Relaxed surfaces of SbYSi2Te6As8 (P-1)

Miller indices refer to the conventional cell with roughly a = 14.4 Å, b = 7.2 Å, c = 13.8 Å, alpha = 90.0°, beta = 105.2°, gamma = 120.0°. A slab's termination, or an adsorbate's site, needn't be the most stable one. Unless it was free, the lattice is the bulk crystal's, which may come from another functional.

A (001) slab (16 As, 2 Sb, 4 Si, 12 Te and 2 Y atoms), relaxed in r2SCAN with the first 8 atoms held:
36
Lattice="7.2121 0 0 0.0002 12.4955 0 0 0 24.5331" pbc="T T F"
Te 6.596 1.036 12.947
Te 3.03 3.136 12.938
Te 6.636 9.368 12.932
Te 2.996 11.458 12.947
Te 6.601 5.17 12.964
Te 2.986 7.32 12.963
Si 5.408 3.097 13.757
Si 1.802 9.398 13.755
As 1.77 1.027 7.659
As 5.392 1.031 7.665
As 3.57 4.134 7.678
As 7.169 4.161 7.677
As 1.787 7.275 7.677
As 5.376 7.27 7.668
As 3.563 10.406 7.662
As 7.176 10.38 7.666
As 1.754 3.103 9.031
As 5.378 3.103 9.042
As 3.583 6.217 9.035
As 7.187 6.247 9.034
As 1.772 9.358 9.037
As 5.36 9.355 9.024
As 3.582 12.492 9.018
As 7.189 12.465 9.02
Sb 1.8 1.039 14.912
Y 1.804 5.191 14.91
Y 5.41 7.305 14.899
Sb 5.407 11.456 14.91
Si 5.411 3.098 16.06
Si 1.804 9.398 16.058
Te 4.225 5.177 16.849
Te 0.612 7.323 16.848
Te 4.216 1.036 16.864
Te 0.58 3.13 16.878
Te 4.185 9.36 16.874
Te 0.614 11.462 16.864

A (10-2) slab (32 As, 4 Sb, 8 Si, 24 Te and 4 Y atoms), relaxed in r2SCAN:
72
Lattice="7.2121 0 0 -0.0649 24.6397 0 0 0 28.6827" pbc="T T F"
Te 0.588 21.086 7.623
As 6.206 10.94 7.809
As 2.803 10.246 8.231
Sb 1.721 0.184 8.607
Te 4.222 19.228 8.708
Te 2.417 2.647 9.003
Si 5.836 21.093 9.045
As 4.644 11.373 9.416
As 3.534 8.185 9.471
As 0.096 8.474 9.617
As 0.741 10.855 9.575
Te 6.349 0.526 9.863
Te 0.608 17.409 9.863
Si 5.14 23.018 10.078
Y 1.77 20.295 10.269
Te 4.131 15.565 10.984
Te 2.841 23.135 10.997
As 5.41 6.011 11.22
As 5.373 8.548 11.189
As 1.786 5.767 11.252
As 1.878 8.213 11.298
Y 5.327 18.372 11.465
Si 1.749 16.05 11.66
Te 6.449 21.287 11.725
Te 0.546 13.888 12.114
As 3.644 3.172 12.745
As 7.171 3.244 12.743
As 3.616 5.647 12.917
As 7.182 5.718 12.944
Te 2.94 19.486 13.092
Te 4.153 12.106 13.293
Si 1.755 17.313 13.583
Sb 5.346 14.922 13.782
As 1.732 0.547 14.213
Te 6.581 17.77 14.247
As 5.36 0.467 14.275
As 1.788 3.016 14.408
Te 0.502 10.352 14.436
As 5.416 2.935 14.47
Sb 1.737 13.2 14.9
Si 5.328 10.81 15.1
Te 2.93 16.017 15.39
Te 4.143 8.637 15.591
As 7.113 22.405 15.739
As 3.467 22.476 15.766
As 7.189 0.239 15.94
As 3.504 0.311 15.938
Te 6.537 14.234 16.569
Te 0.634 6.836 16.958
Si 5.334 12.072 17.022
Y 1.756 9.751 17.218
As 5.204 19.91 17.385
As 5.297 22.356 17.431
As 1.71 19.575 17.493
As 1.673 22.112 17.463
Te 4.242 4.988 17.686
Te 2.952 12.557 17.699
Y 5.313 7.827 18.414
Si 1.943 5.104 18.605
Te 0.798 2.957 18.82
Te 6.475 10.713 18.82
As 6.342 17.267 19.108
As 6.987 19.648 19.066
As 3.548 19.937 19.212
As 2.438 16.75 19.267
Si 1.246 7.029 19.637
Te 4.731 0.835 19.679
Te 2.86 8.894 19.975
Sb 5.426 3.298 20.076
As 4.28 17.876 20.451
As 0.877 17.182 20.874
Te 6.495 7.037 21.06

A (101) slab (32 As, 4 Sb, 8 Si, 24 Te and 4 Y atoms), relaxed in r2SCAN with the first 38 atoms held:
72
Lattice="7.2121 0 0 -0.0642 21.177 0 0 0 32.8647" pbc="T T F"
Y 1.739 15.437 12.06
Te 0.512 12.598 12.328
Te 6.571 19.945 13.09
Y 5.345 17.106 13.359
As 3.565 7.712 13.462
As 7.163 7.748 13.488
Te 4.162 14.226 13.572
Si 1.737 19.459 13.756
As 1.744 6.072 13.885
As 5.378 6.064 13.901
Te 2.995 0.399 14.397
Te 0.547 15.914 14.902
As 1.798 10.188 15.41
As 5.375 10.196 15.388
Si 1.74 18.033 15.563
Te 6.596 2.027 15.681
As 3.591 8.513 15.817
As -0.024 8.551 15.841
Sb 5.345 20.363 15.934
Te 4.118 17.495 16.183
Te 3.03 3.682 16.974
Sb 1.803 0.814 17.223
As 7.172 12.626 17.316
As 3.557 12.664 17.341
Te 0.551 19.15 17.476
Si 5.408 3.144 17.594
As 5.35 10.989 17.748
As 1.773 10.981 17.769
Te 6.601 5.263 18.255
Te 4.152 20.778 18.76
As 1.77 15.113 19.256
As 5.403 15.105 19.272
Si 5.411 1.718 19.401
Te 2.986 6.951 19.585
As -0.015 13.429 19.67
As 3.582 13.465 19.695
Y 1.803 4.071 19.798
Te 0.577 1.232 20.067
As 2.749 0.189 7.406
As 6.067 0.451 7.815
Te 6.593 13.238 8.002
As 4.247 19.917 8.223
As 0.847 20.535 8.817
Te 2.921 14.745 9.237
As 3.501 2.7 9.511
Sb 1.706 12.195 9.741
As 7.196 2.881 9.776
Si 5.411 14.326 9.831
As 5.413 1.209 10.075
As 1.65 1.181 10.402
Te 6.468 16.529 10.532
Te 4.102 10.86 11.194
As 1.764 5.317 11.525
As 5.369 5.319 11.532
Si 5.246 12.952 11.677
Te 2.921 18.31 11.843
As 3.565 3.626 11.881
As 7.173 3.712 12.072
Te 6.641 8.688 20.931
As 2.681 16.781 20.906
Y 5.428 5.786 21.088
Te 4.245 2.901 21.309
Si 1.925 8.254 21.488
As 6.555 17.399 21.496
As 4.838 15.625 21.646
Te 3.102 10.326 21.98
As 0.847 15.848 22.248
Te 0.685 4.683 22.618
Si 1.765 6.87 23.329
Sb 5.462 8.978 23.524
Te 4.244 6.411 23.926
Te 0.6 7.94 25.185

A (10-1) slab (32 As, 4 Sb, 8 Si, 24 Te and 4 Y atoms), relaxed in r2SCAN with the first 49 atoms held:
72
Lattice="7.2121 0 0 -0.0647 15.5549 0 0 0 38.6908" pbc="T T F"
Y 1.739 12.759 12.202
As 5.403 5.549 12.592
As 1.77 5.566 12.598
Te 0.547 9.978 12.96
Te 6.536 14.413 13.233
As 1.744 3.287 13.601
As 5.378 3.27 13.595
Y 5.344 11.632 13.992
Te 4.118 8.862 14.661
Te 2.921 13.258 15.046
Si 1.74 9.532 15.135
As 3.565 3.872 15.191
As 7.163 3.85 15.229
As 3.591 1.609 16.223
As 7.188 1.589 16.264
Te 0.551 7.74 16.437
Si 1.737 11.473 16.372
Te 6.571 12.184 16.79
Sb 5.344 9.396 17.49
As 1.798 2.182 17.849
As 5.375 2.203 17.854
Te 4.152 6.626 18.185
Te 2.931 11.047 18.543
As 1.708 15.469 18.874
As 5.286 15.49 18.879
Sb 1.739 8.276 19.239
Te 0.512 5.489 19.939
Te 6.532 9.932 20.292
Si 5.346 6.199 20.356
As 3.557 0.508 20.505
As 7.172 0.529 20.465
As 3.518 13.801 21.538
As 7.132 13.822 21.5
Si 5.344 8.14 21.594
Te 4.162 4.414 21.683
Te 2.965 8.811 22.068
Y 1.739 6.04 22.737
As 1.705 14.402 23.134
As 5.339 14.385 23.128
Te 0.547 3.259 23.496
Te 6.536 7.695 23.769
As 1.68 12.123 24.137
As 5.314 12.106 24.13
Y 5.345 4.914 24.527
Te 4.118 2.143 25.196
Te 2.922 6.54 25.582
Si 1.74 2.813 25.67
As 3.501 12.708 25.726
As 7.099 12.686 25.764
Te 4.099 13.738 7.665
Sb 1.799 15.192 8.954
Te 0.545 12.628 9.29
Si 5.292 13.258 9.751
Te 6.647 1.471 10.023
As -0.02 5.084 11.047
Te 4.257 11.351 11.081
Si 5.437 15.145 11.077
As 3.584 4.644 11.25
Te 2.999 0.067 11.533
As 3.503 10.435 26.572
As -0.017 10.314 26.759
Te 0.569 1.006 26.887
Si 1.864 4.708 26.992
Te 6.553 5.212 27.403
Sb 5.417 2.615 27.744
As 5.273 10.79 28.254
As 1.872 11.085 28.292
As 4.676 8.465 28.879
Te 3.043 4.361 29.079
As 0.783 7.989 29.107
As 2.592 9.377 30.013
As 6.438 8.747 30.597
